Relaxed structures from a DFT study of interstitial H in amorphous In-Ga-Zn oxide (In:Ga:Zn = 1:2:1)

They can include metastable forms and reference structures, such as a clean host or a free molecule. Learned potentials proposed many of the starting structures, and made any amorphous part.

A periodic cell (Ga36HIn18O99Zn18, charge +1), relaxed in r2SCAN:
172
Lattice="12.8631 0 0 0 12.8631 0 0 0 12.8631" pbc="T T T"
O 5.084 12.304 0.096
In 4.012 1.224 0.306
O 3.52 5.019 0.337
Ga 1.914 5.977 0.274
In 3.092 9.605 0.285
O 12.45 9.787 0.333
O 9.754 5.056 0.438
O 6.945 9.818 0.363
O 1.997 7.803 0.525
O 6.696 5.008 0.572
O 11.952 7.149 0.586
Zn 0.209 1.765 0.669
O 11.988 3.809 0.822
O 8.271 7.409 0.794
Ga 10.229 2.914 0.887
O 2.157 2.196 0.986
Ga 0.391 8.434 1.241
Ga 6.673 3.22 1.267
In 6.228 8.181 1.345
O 0.185 12.5 1.342
O 4.825 2.806 1.405
O 11.31 1.537 1.564
O 8.465 2.631 1.583
Ga 3.011 3.72 1.651
O 1.504 5.027 1.845
In 10.192 6.864 1.759
Ga 4.942 11.54 1.767
O 9.766 11.894 1.782
O 4.628 9.693 1.852
O 1.944 10.254 1.984
O 3.421 12.712 2.016
Ga 1.665 12.02 2.325
Ga 12.678 4.494 2.393
Ga 11.403 12.704 2.382
O 10.29 8.719 2.785
O 6.166 12.157 2.913
O 6.015 7.175 3.092
O 0.332 8.351 3.053
O 11.553 5.763 3.156
In 8.183 11.691 3.176
O 6.665 3.708 3.301
O 8.901 6.361 3.338
Zn 2.956 1.362 3.385
Zn 8.408 2.423 3.535
O 3.183 3.356 3.51
Zn 7.088 5.619 3.48
O 1.418 0.298 3.727
Zn 2.003 9.266 3.716
Ga 11.714 9.389 3.685
O 0.116 3.308 3.772
Zn 8.728 8.342 3.824
O 7.271 9.683 3.797
O 11.923 11.204 3.755
O 11.108 0.671 4.053
O 10.006 3.414 4.11
O 3.374 8.005 4.12
In 5.231 8.926 4.141
O 8.132 0.69 4.225
Ga 9.953 5.239 4.431
Ga 11.523 2.401 4.458
In 5.05 3.31 4.556
Zn 12.719 6.732 4.553
Zn 1.721 3.987 4.729
Zn 5.318 12.309 4.659
O 4.372 1.186 4.813
O 9.357 10.989 4.854
O 1.516 5.871 5.108
O 4.328 10.659 5.088
Ga 10.754 12.114 5.22
Zn 0.796 12.294 5.234
Ga 3.141 6.693 5.345
O 12.08 8.498 5.304
O 1.592 10.369 5.3
O 8.206 5.171 5.407
O 4.48 5.363 5.428
O 11.073 5.814 5.788
O 9.003 8.277 5.863
In 7.787 10.064 5.918
O 6.25 8.279 6.022
O 6.69 11.939 6.022
Ga 8.009 0.566 6.078
O 2.099 2.674 6.197
O 7.305 2.342 6.319
O 11.888 2.271 6.271
Ga 3.421 1.369 6.45
Zn 0.214 9.872 6.511
Ga 3.038 10.88 6.47
O 12.175 12.114 6.497
O 9.787 0.306 6.588
In 7.671 6.784 6.563
Zn 10.764 7.922 6.599
O 2.328 12.682 6.62
O 4.767 3.035 6.701
Zn 8.257 3.89 6.857
O 3.448 7.637 6.992
Ga 0.609 2.687 7.229
Ga 4.791 4.843 7.179
Ga 11.406 0.855 7.444
Ga 11.214 5.016 7.454
Ga 6.083 1.956 7.691
O 6.559 5.168 7.669
In 5.192 8.741 7.714
O 4.648 0.659 7.76
O 12.86 4.295 7.811
O 11.802 9.363 7.789
O 4.417 10.651 7.904
O 7.282 0.425 7.994
O 9.728 4.095 8.041
O 7.161 10.167 7.963
O 1.763 10.527 8.007
Ga 6.027 11.829 7.967
O 0.36 1.173 8.246
O 11.186 6.739 8.255
Ga 1.183 12.345 8.351
O 8.38 7 8.504
O 3.735 5.291 8.591
Ga 2.882 6.944 8.619
Zn 12.731 7.924 8.794
O 1.15 6.595 8.912
Zn 8.899 0.365 9.035
O 9.635 11.441 9.04
O 10.635 1.347 9.112
Ga 11.305 10.51 9.177
Ga 8.465 10.043 9.304
O 5.536 2.55 9.372
O 5.669 7.603 9.36
Ga 9.875 7.196 9.499
O 12.563 11.826 9.491
In 6.933 5.956 9.643
O 2.612 12.669 9.607
Ga 4.36 0.651 9.712
O 2.075 3.19 9.674
O 9.993 9.049 9.708
In 0.7 4.723 9.769
O 3.221 8.327 9.829
In 3.005 10.517 9.84
Zn 3.888 3.744 9.916
O 5.594 12.153 9.868
In 9.847 3.221 10.012
O 8.122 1.841 10.178
O 11.636 4.17 10.447
O 12.588 9.15 10.364
Zn 11.663 0.536 10.531
Zn 1.797 1.563 10.653
Ga 6.712 3.123 10.733
O 8.089 4.466 10.736
O 7.345 9.749 10.673
H 0.569 9.466 10.753
O 5.402 4.684 10.87
Ga 4.822 8.222 10.851
O 10.586 6.821 11.127
O 3.769 1.654 11.158
O 7.785 7.056 11.249
O 4.486 9.927 11.471
O 0.371 0.902 11.692
O 0.875 5.534 11.727
O 1.874 10.55 11.656
In 6.311 11.256 11.689
O 11.059 11.984 11.788
In 11.261 8.628 11.931
Ga 8.317 1.339 12.02
O 9.922 2.255 12.034
Ga 8.058 8.73 12.146
In 11.658 5.309 12.19
O 8.157 12.395 12.187
In 0.192 11.615 12.27
O 6.725 2.269 12.4
Ga 5.143 5.46 12.528
Ga 8.228 5.758 12.519
O 5.068 7.324 12.465
O 9.601 9.666 12.49
Ga 9.653 11.475 12.831

A periodic cell (Ga36HIn18O99Zn18, charge +1), relaxed in HSE06:
172
Lattice="12.8631 0 0 0 12.8631 0 0 0 12.8631" pbc="T T T"
O 5.112 12.319 0.088
In 4.038 1.229 0.281
Ga 1.896 5.963 0.284
In 3.073 9.584 0.282
O 6.926 9.825 0.348
O 12.442 9.773 0.348
O 3.515 5.034 0.356
O 9.737 5.117 0.431
O 1.981 7.788 0.537
O 6.688 5.022 0.572
O 11.925 7.152 0.597
Zn 0.22 1.724 0.658
O 11.931 3.815 0.84
O 8.245 7.435 0.801
O 2.175 2.193 0.92
Ga 10.227 2.87 0.893
Ga 0.373 8.411 1.244
Ga 6.681 3.233 1.253
In 6.208 8.199 1.333
O 4.836 2.803 1.376
O 0.195 12.485 1.351
O 11.322 1.505 1.546
O 8.47 2.668 1.606
Ga 3.005 3.703 1.631
Ga 4.954 11.541 1.746
O 1.483 4.992 1.835
In 10.169 6.861 1.766
O 4.619 9.704 1.814
O 9.752 11.896 1.783
O 1.962 10.263 1.976
O 3.437 12.719 1.989
Ga 1.688 12.022 2.316
Ga 12.652 4.487 2.395
Ga 11.401 12.688 2.389
O 10.295 8.707 2.794
O 6.173 12.139 2.905
O 6.019 7.206 3.08
O 0.337 8.365 3.051
O 11.545 5.764 3.161
In 8.185 11.713 3.191
O 6.639 3.723 3.306
O 8.898 6.363 3.349
Zn 2.995 1.332 3.387
O 3.183 3.333 3.486
Zn 7.081 5.635 3.468
Zn 8.393 2.446 3.553
O 1.446 0.282 3.723
Zn 2.02 9.267 3.704
Ga 11.717 9.387 3.68
O 0.097 3.307 3.773
Zn 8.732 8.351 3.834
O 7.271 9.693 3.823
O 11.899 11.203 3.75
O 11.107 0.675 4.051
O 10.002 3.42 4.14
O 3.392 8.011 4.133
O 8.117 0.704 4.236
In 5.247 8.921 4.16
Ga 9.951 5.247 4.445
Ga 11.513 2.402 4.472
In 5.03 3.32 4.546
Zn 12.715 6.724 4.557
Zn 1.72 3.974 4.71
Zn 5.335 12.302 4.656
O 4.381 1.184 4.826
O 9.343 11.017 4.863
O 1.524 5.864 5.088
O 4.337 10.654 5.077
Ga 10.752 12.125 5.221
Zn 0.813 12.288 5.234
Ga 3.142 6.686 5.335
O 12.084 8.499 5.297
O 1.605 10.372 5.294
O 8.218 5.198 5.426
O 4.471 5.355 5.416
O 11.082 5.81 5.797
O 9.003 8.293 5.877
In 7.791 10.071 5.919
O 6.249 8.278 6.038
O 6.697 11.942 6.029
Ga 8.01 0.573 6.088
O 2.104 2.68 6.207
O 11.899 2.262 6.275
O 7.335 2.34 6.37
Ga 3.427 1.379 6.457
Zn 0.235 9.848 6.505
Ga 3.053 10.884 6.46
O 12.176 12.126 6.484
O 9.789 0.309 6.599
In 7.68 6.803 6.577
Zn 10.774 7.929 6.603
O 2.345 12.68 6.625
O 4.792 3.038 6.672
Zn 8.261 3.914 6.87
O 3.438 7.619 6.991
Ga 0.61 2.687 7.23
Ga 4.81 4.839 7.163
Ga 11.42 0.85 7.447
Ga 11.223 5.018 7.464
Ga 6.09 1.96 7.715
O 6.556 5.213 7.661
In 5.167 8.725 7.707
O 4.621 0.703 7.803
O 12.857 4.28 7.839
O 11.827 9.343 7.791
O 4.431 10.641 7.881
O 7.265 0.412 8.003
O 9.747 4.09 8.047
O 7.183 10.169 7.954
O 1.773 10.513 7.99
Ga 6.05 11.799 7.97
O 0.384 1.167 8.239
O 11.184 6.737 8.26
Ga 1.181 12.329 8.339
O 8.387 6.977 8.511
O 3.744 5.285 8.565
Ga 2.872 6.916 8.609
Zn 12.72 7.902 8.84
O 1.15 6.576 8.945
Zn 8.915 0.376 9.004
O 9.64 11.443 9.046
O 10.655 1.347 9.113
Ga 11.296 10.494 9.153
O 5.593 2.675 9.338
Ga 8.465 10.054 9.306
O 5.679 7.631 9.361
O 12.549 11.811 9.446
Ga 9.874 7.2 9.499
In 6.925 5.972 9.646
O 2.588 12.594 9.622
Ga 4.309 0.547 9.703
O 2.085 3.22 9.747
O 9.984 9.051 9.677
In 0.685 4.713 9.802
O 3.225 8.303 9.813
In 2.945 10.457 9.842
Zn 3.92 3.75 9.887
O 5.603 12.125 9.856
In 9.855 3.222 10.01
O 8.14 1.858 10.157
O 12.566 9.156 10.384
Zn 11.681 0.495 10.514
O 11.624 4.175 10.47
Zn 1.812 1.576 10.682
Ga 6.736 3.162 10.722
O 8.099 4.492 10.724
O 7.349 9.764 10.674
Ga 4.818 8.227 10.848
H 0.538 9.475 10.784
O 5.406 4.73 10.882
O 3.799 1.6 11.121
O 10.604 6.843 11.117
O 7.777 7.074 11.251
O 4.45 9.926 11.461
O 0.388 0.862 11.686
O 1.833 10.499 11.656
In 6.305 11.251 11.68
O 0.841 5.531 11.753
O 11.071 11.979 11.806
In 11.249 8.631 11.949
Ga 8.31 1.338 11.981
O 9.901 2.261 12.038
Ga 8.05 8.742 12.147
In 11.626 5.315 12.202
O 8.157 12.4 12.172
In 0.185 11.594 12.298
O 6.749 2.298 12.383
Ga 5.132 5.477 12.537
Ga 8.21 5.786 12.523
O 5.057 7.338 12.466
O 9.594 9.677 12.475
Ga 9.646 11.483 12.828

A periodic cell (Ga36HIn18O99Zn18, charge +1), relaxed in r2SCAN:
172
Lattice="12.8631 0 0 0 12.8631 0 0 0 12.8631" pbc="T T T"
O 5.195 12.385 0.102
In 3.977 1.227 0.157
Ga 1.964 6.019 0.315
O 12.509 9.819 0.329
O 9.819 5.045 0.392
O 3.587 5.105 0.417
In 3.106 9.68 0.382
O 7.14 9.878 0.412
Zn 0.211 2.016 0.548
O 6.75 5.02 0.561
O 11.966 7.188 0.576
O 2.022 7.851 0.579
O 12.086 3.86 0.737
O 8.313 7.381 0.706
Ga 10.189 3.074 0.828
O 2.173 2.252 0.894
Ga 6.65 3.209 1.201
O 4.816 2.786 1.301
In 6.256 8.253 1.266
Ga 0.376 8.452 1.262
O 8.44 2.645 1.519
O 0.109 12.507 1.505
Ga 3.066 3.718 1.63
O 11.287 1.778 1.652
In 10.242 6.895 1.759
Ga 4.998 11.624 1.758
O 9.804 11.911 1.811
O 1.548 5.028 1.862
O 4.712 9.762 1.903
O 3.416 12.741 1.926
O 1.97 10.275 2.087
Ga 11.297 0.082 2.252
Ga 12.712 4.492 2.368
Ga 1.684 12.041 2.362
O 10.324 8.72 2.874
O 6.212 12.26 2.906
O 6.168 7.267 3.044
O 11.555 5.711 3.134
O 0.356 8.333 3.063
In 8.201 11.691 3.208
Zn 3.117 1.327 3.336
O 6.65 3.696 3.254
Zn 7.08 5.605 3.345
O 8.917 6.302 3.278
Zn 8.354 2.421 3.462
O 3.273 3.313 3.482
Zn 2.098 9.07 3.612
O 0.128 3.254 3.716
O 1.592 0.261 3.8
Zn 8.664 8.293 3.77
O 7.291 9.733 3.795
Ga 11.758 9.157 3.897
O 9.995 3.324 4.04
O 3.495 7.843 4.019
O 11.388 0.482 4.089
In 5.243 8.975 4.088
O 8.261 0.7 4.216
Ga 11.522 2.354 4.4
Ga 9.913 5.149 4.402
In 5.125 3.283 4.617
Zn 5.338 12.298 4.645
Zn 1.765 3.865 4.652
O 12.199 10.804 4.652
O 4.423 1.174 4.848
Zn 12.684 6.403 4.767
O 4.215 10.731 4.888
O 9.382 10.989 4.878
O 1.601 5.731 5.108
Zn 0.592 12.651 5.239
Ga 3.213 6.585 5.293
O 8.196 5.128 5.387
O 4.581 5.332 5.449
O 12.116 8.141 5.419
Ga 10.801 12.016 5.375
O 1.897 9.589 5.561
O 11.093 5.548 5.749
O 8.953 8.228 5.79
In 7.8 10.039 5.913
O 6.197 8.311 6.004
O 6.728 11.937 5.985
Ga 8.008 0.587 6.061
H 2.258 8.814 6.054
O 11.888 2.303 6.23
O 2.051 2.599 6.156
O 7.21 2.33 6.282
Zn 0.097 9.875 6.389
Ga 3.077 10.919 6.435
Ga 3.407 1.348 6.453
In 7.594 6.761 6.505
O 2.275 12.641 6.524
O 9.796 0.321 6.589
O 4.69 3.005 6.719
Zn 10.651 7.959 6.661
O 12.253 12.344 6.712
Zn 8.172 3.88 6.879
O 3.363 7.661 6.937
Ga 0.598 2.753 7.225
Ga 4.773 4.8 7.229
Ga 11.347 1.005 7.492
Ga 11.136 4.988 7.489
Ga 6.024 1.923 7.731
O 6.534 5.192 7.656
In 5.151 8.756 7.721
O 11.624 9.444 7.67
O 4.473 10.684 7.671
O 4.555 0.658 7.837
O 12.818 4.328 7.831
O 1.569 10.539 7.876
Ga 6.056 11.789 7.934
O 7.256 0.431 7.979
O 7.181 10.158 7.953
O 9.664 4.033 8.061
O 10.993 6.726 8.218
Ga 1.002 12.381 8.195
O 0.38 1.316 8.344
O 8.272 7.054 8.447
O 3.683 5.343 8.581
Ga 2.796 6.979 8.593
Zn 12.501 7.879 8.832
O 1.056 6.641 8.859
Zn 8.857 0.367 9.077
O 9.612 11.467 9.12
O 10.603 1.375 9.152
O 5.665 2.879 9.236
Ga 11.298 10.498 9.164
Ga 8.451 10.051 9.317
O 5.552 7.634 9.399
O 12.514 11.869 9.501
In 6.869 6.007 9.638
Ga 9.704 7.191 9.599
O 2.35 12.507 9.569
Ga 4.11 0.187 9.685
O 2.101 3.237 9.708
O 9.955 9.041 9.696
In 0.729 4.759 9.764
O 3.084 8.398 9.833
O 5.618 12.026 9.822
Zn 3.931 3.699 9.877
In 1.828 10.184 9.947
In 9.86 3.241 10.048
O 8.125 1.853 10.182
O 12.68 9.307 10.175
Zn 1.721 1.511 10.473
O 11.678 4.152 10.468
Zn 11.651 0.551 10.556
Ga 6.74 3.159 10.696
O 7.35 9.698 10.697
O 8.101 4.514 10.766
O 5.41 4.747 10.878
Ga 4.696 8.322 10.861
O 3.771 1.481 10.973
O 10.931 6.891 10.951
O 8.178 7.07 11.084
O 0.357 0.976 11.718
O 0.978 5.596 11.721
O 4.54 9.882 11.732
In 6.302 11.207 11.702
In 11.457 8.709 11.79
O 1.976 10.857 11.904
O 11.063 12.119 11.925
Ga 8.311 1.34 12.025
O 9.922 2.267 12.037
Ga 8.191 8.745 12.13
In 11.756 5.384 12.152
O 8.17 12.392 12.186
O 6.716 2.285 12.347
O 5.229 7.331 12.398
In 0.17 11.718 12.401
Ga 5.183 5.49 12.537
Ga 8.278 5.731 12.458
O 9.746 9.66 12.457
Ga 9.641 11.454 12.839

A periodic cell (Ga36HIn18O99Zn18, charge +1), relaxed in HSE06:
172
Lattice="12.8631 0 0 0 12.8631 0 0 0 12.8631" pbc="T T T"
O 5.206 12.379 0.104
In 3.995 1.22 0.162
Ga 1.957 6.013 0.316
O 12.514 9.802 0.316
O 3.58 5.101 0.411
O 9.809 5.054 0.387
In 3.085 9.675 0.375
O 7.121 9.864 0.397
Zn 0.205 2.024 0.53
O 6.741 5.024 0.552
O 11.935 7.19 0.583
O 2.011 7.844 0.582
O 12.065 3.866 0.74
O 8.305 7.379 0.704
Ga 10.176 3.074 0.823
O 2.182 2.245 0.873
Ga 6.653 3.213 1.187
In 6.224 8.258 1.24
O 4.825 2.783 1.289
Ga 0.359 8.433 1.254
O 8.433 2.679 1.539
O 0.099 12.482 1.512
O 11.282 1.77 1.622
Ga 3.059 3.708 1.612
In 10.221 6.888 1.768
Ga 5 11.615 1.754
O 9.788 11.923 1.808
O 1.538 5.012 1.85
O 4.701 9.762 1.888
O 3.422 12.741 1.917
O 1.988 10.29 2.08
Ga 11.29 0.087 2.243
Ga 12.699 4.494 2.365
Ga 1.687 12.048 2.353
O 10.329 8.707 2.876
O 6.216 12.236 2.904
O 6.145 7.283 3.009
O 11.547 5.713 3.131
O 0.362 8.354 3.052
In 8.201 11.71 3.222
Zn 3.127 1.315 3.335
O 6.627 3.719 3.269
Zn 7.068 5.626 3.296
O 8.91 6.303 3.295
Zn 8.342 2.442 3.478
O 3.265 3.307 3.463
Zn 2.107 9.077 3.603
O 0.114 3.258 3.712
O 1.593 0.26 3.791
Zn 8.678 8.307 3.788
O 7.292 9.736 3.815
Ga 11.763 9.153 3.891
O 3.504 7.859 4.043
O 11.375 0.491 4.077
O 9.994 3.329 4.051
In 5.255 8.975 4.087
O 8.237 0.713 4.224
Ga 11.515 2.359 4.405
Ga 9.909 5.152 4.42
In 5.091 3.306 4.601
Zn 1.76 3.86 4.643
O 12.183 10.798 4.649
Zn 5.353 12.301 4.649
O 4.426 1.183 4.846
Zn 12.679 6.396 4.775
O 4.234 10.726 4.89
O 9.37 11.012 4.881
O 1.604 5.73 5.095
Zn 0.609 12.663 5.244
Ga 3.207 6.588 5.294
O 8.23 5.149 5.43
O 4.562 5.327 5.448
O 12.114 8.139 5.408
Ga 10.805 12.022 5.366
O 1.907 9.604 5.564
O 11.113 5.523 5.753
O 8.955 8.247 5.808
In 7.801 10.047 5.913
O 6.201 8.297 6.01
H 2.265 8.828 6.048
O 6.739 11.941 5.993
Ga 8.015 0.585 6.071
O 11.902 2.288 6.225
O 2.064 2.609 6.168
O 7.254 2.319 6.344
Zn 0.097 9.881 6.377
Ga 3.093 10.924 6.432
Ga 3.419 1.355 6.452
In 7.611 6.775 6.52
O 2.291 12.64 6.52
O 9.802 0.318 6.595
O 4.723 3.008 6.699
Zn 10.664 7.974 6.669
O 12.254 12.338 6.694
Zn 8.183 3.895 6.905
O 3.351 7.653 6.944
Ga 0.6 2.749 7.222
Ga 4.788 4.799 7.221
Ga 11.363 0.993 7.491
Ga 11.146 4.988 7.498
Ga 6.034 1.912 7.744
O 6.532 5.218 7.662
In 5.136 8.738 7.704
O 11.653 9.43 7.677
O 4.494 10.668 7.655
O 4.548 0.676 7.845
O 12.815 4.305 7.856
O 7.206 10.157 7.946
O 1.59 10.546 7.884
Ga 6.072 11.764 7.946
O 7.246 0.406 8.001
O 9.686 4.034 8.081
O 10.988 6.724 8.218
Ga 1.022 12.378 8.201
O 0.386 1.303 8.321
O 8.274 7.046 8.459
O 3.69 5.341 8.564
Ga 2.785 6.964 8.595
O 1.056 6.612 8.883
Zn 12.496 7.852 8.866
Zn 8.876 0.369 9.052
O 9.631 11.462 9.12
O 10.619 1.372 9.15
O 5.668 2.885 9.238
Ga 11.307 10.487 9.155
Ga 8.462 10.059 9.319
O 5.546 7.655 9.395
O 12.524 11.854 9.483
In 6.863 6.028 9.641
Ga 9.703 7.195 9.602
O 2.355 12.511 9.572
Ga 4.113 0.177 9.682
O 9.956 9.04 9.685
O 2.104 3.246 9.768
In 0.718 4.74 9.79
O 3.064 8.385 9.834
O 5.602 12 9.82
Zn 3.935 3.719 9.864
In 1.804 10.169 9.943
In 9.869 3.237 10.049
O 8.136 1.868 10.163
O 12.668 9.302 10.184
Zn 11.669 0.52 10.543
Zn 1.753 1.499 10.508
O 11.667 4.162 10.488
Ga 6.752 3.178 10.685
O 7.367 9.718 10.7
O 8.099 4.532 10.756
O 5.417 4.766 10.87
O 10.935 6.904 10.948
Ga 4.671 8.32 10.855
O 3.784 1.448 10.99
O 8.173 7.08 11.087
O 0.361 0.957 11.722
O 0.956 5.598 11.736
O 4.527 9.868 11.743
In 6.29 11.195 11.699
In 11.44 8.716 11.794
O 1.952 10.835 11.892
O 11.07 12.106 11.928
Ga 8.303 1.336 11.992
O 9.896 2.277 12.037
Ga 8.188 8.748 12.132
In 11.74 5.395 12.16
O 8.168 12.394 12.173
O 6.731 2.301 12.332
O 5.209 7.327 12.389
In 0.165 11.707 12.416
Ga 5.175 5.49 12.53
Ga 8.273 5.739 12.452
O 9.739 9.667 12.455
Ga 9.636 11.462 12.834

A periodic cell (Ga36HIn18O99Zn18, charge +1), relaxed in r2SCAN:
172
Lattice="12.8631 0 0 0 12.8631 0 0 0 12.8631" pbc="T T T"
O 5.246 12.357 0.154
In 4.045 1.187 0.255
Ga 1.967 5.985 0.309
O 3.587 5.066 0.408
O 9.824 5.074 0.391
In 3.123 9.651 0.396
O 12.482 9.776 0.381
O 7.137 9.871 0.429
O 6.769 4.991 0.567
O 11.967 7.145 0.567
O 2.038 7.815 0.566
Zn 0.179 1.816 0.695
O 8.257 7.365 0.706
O 2.181 2.248 0.786
O 12.027 3.786 0.812
Ga 10.237 2.923 0.883
Ga 6.691 3.192 1.225
Ga 0.392 8.387 1.245
O 4.846 2.787 1.327
In 6.272 8.242 1.302
O 0.192 12.549 1.45
O 11.29 1.556 1.616
O 8.473 2.642 1.573
Ga 3.051 3.686 1.623
In 10.209 6.879 1.729
Ga 5.008 11.584 1.799
O 9.785 11.888 1.776
O 1.536 5 1.854
O 4.714 9.734 1.935
O 3.461 12.751 2.002
O 1.986 10.285 2.054
Ga 12.695 4.495 2.386
Ga 1.718 12.046 2.361
Ga 11.385 12.718 2.421
O 10.277 8.717 2.782
O 6.062 7.205 3.044
O 0.318 8.323 3.049
O 6.197 12.211 2.972
O 11.552 5.752 3.122
In 8.201 11.68 3.174
O 6.653 3.696 3.284
O 8.896 6.333 3.288
Zn 7.079 5.604 3.36
Zn 3.051 1.323 3.456
Zn 8.4 2.423 3.515
O 3.238 3.304 3.485
Zn 1.996 9.185 3.678
Ga 11.712 9.356 3.698
O 1.495 0.297 3.778
O 0.134 3.299 3.759
Zn 8.699 8.316 3.79
O 7.274 9.699 3.797
O 11.903 11.184 3.811
O 11.149 0.659 4.102
O 10.009 3.4 4.06
O 3.387 7.977 4.124
In 5.231 8.927 4.095
O 8.182 0.692 4.233
Ga 11.526 2.415 4.445
Ga 9.937 5.218 4.407
In 5.098 3.299 4.616
Zn 12.686 6.642 4.605
Zn 1.764 3.966 4.685
Zn 5.329 12.293 4.702
O 4.414 1.17 4.897
O 9.338 10.997 4.884
O 4.301 10.654 5.023
O 1.533 5.84 5.115
Zn 0.621 12.191 5.096
O 1.493 10.342 5.169
O 12.046 8.409 5.293
Ga 10.697 12.134 5.284
O 8.227 5.149 5.408
O 4.487 5.37 5.438
Ga 3.143 6.687 5.363
O 11.111 5.713 5.743
O 8.961 8.252 5.804
In 7.775 10.043 5.915
O 6.212 8.315 6.023
Ga 7.987 0.624 6.076
O 6.702 11.947 6.063
O 2.095 2.668 6.18
O 11.862 2.315 6.27
O 7.206 2.367 6.295
Ga 2.932 10.839 6.282
Ga 3.399 1.36 6.499
In 7.629 6.771 6.522
Zn 0.224 9.689 6.5
O 12.151 12.171 6.52
O 9.754 0.354 6.632
Zn 10.688 7.936 6.617
O 2.316 12.638 6.575
O 4.71 3.047 6.733
Zn 8.224 3.878 6.869
O 3.434 7.68 7.012
Ga 0.595 2.715 7.192
Ga 4.766 4.857 7.198
Ga 11.433 0.885 7.44
Ga 11.175 4.991 7.442
O 6.525 5.222 7.66
In 5.194 8.726 7.747
O 11.68 9.342 7.716
O 4.423 10.712 7.734
Ga 6.026 1.982 7.751
O 12.84 4.295 7.838
O 1.662 10.351 7.783
O 4.571 0.706 7.891
O 7.287 0.499 8.007
O 9.71 4.034 8.047
O 7.149 10.158 7.981
Ga 6.155 11.855 7.985
O 0.436 1.2 8.226
O 10.982 6.701 8.208
Ga 1.197 12.328 8.185
O 8.268 7.101 8.463
H 3.859 11 8.494
O 3.689 5.356 8.581
Ga 2.805 6.994 8.623
O 1.069 6.637 8.868
Zn 12.462 7.809 8.927
Zn 8.953 0.362 9.002
O 9.65 11.423 9.048
O 10.703 1.319 9.122
Ga 11.337 10.462 9.155
O 5.654 2.85 9.309
Ga 8.478 10.022 9.322
O 5.575 7.646 9.444
O 12.648 11.793 9.389
O 2.643 12.082 9.418
In 6.894 6.013 9.646
Ga 9.722 7.171 9.608
Ga 4.146 0.226 9.742
O 9.978 9.022 9.727
In 0.718 4.774 9.768
O 5.652 12.032 9.835
O 2.161 3.311 9.856
Zn 3.984 3.819 9.873
O 3.096 8.368 9.893
In 9.92 3.191 10.022
In 1.797 10.098 9.969
O 8.181 1.853 10.151
O 12.678 9.288 10.223
Zn 11.784 0.475 10.476
O 11.719 4.083 10.499
Ga 6.794 3.159 10.71
O 7.371 9.687 10.703
O 8.134 4.512 10.751
O 5.454 4.785 10.894
O 11.031 6.855 10.892
Ga 4.712 8.307 10.909
Zn 1.778 1.847 10.954
O 3.712 1.388 11.073
O 8.24 7.061 11.086
O 0.37 0.922 11.732
O 0.954 5.556 11.744
In 6.333 11.191 11.724
In 11.44 8.673 11.816
O 4.565 9.882 11.752
O 11.11 11.976 11.777
O 1.975 10.799 11.919
Ga 8.345 1.307 11.98
O 9.929 2.253 12.044
Ga 8.189 8.734 12.147
O 8.213 12.363 12.133
In 11.735 5.318 12.183
O 6.76 2.264 12.352
O 5.229 7.322 12.44
In 0.182 11.64 12.426
Ga 8.287 5.707 12.451
O 9.745 9.629 12.486
Ga 5.197 5.481 12.572
Ga 9.693 11.445 12.816
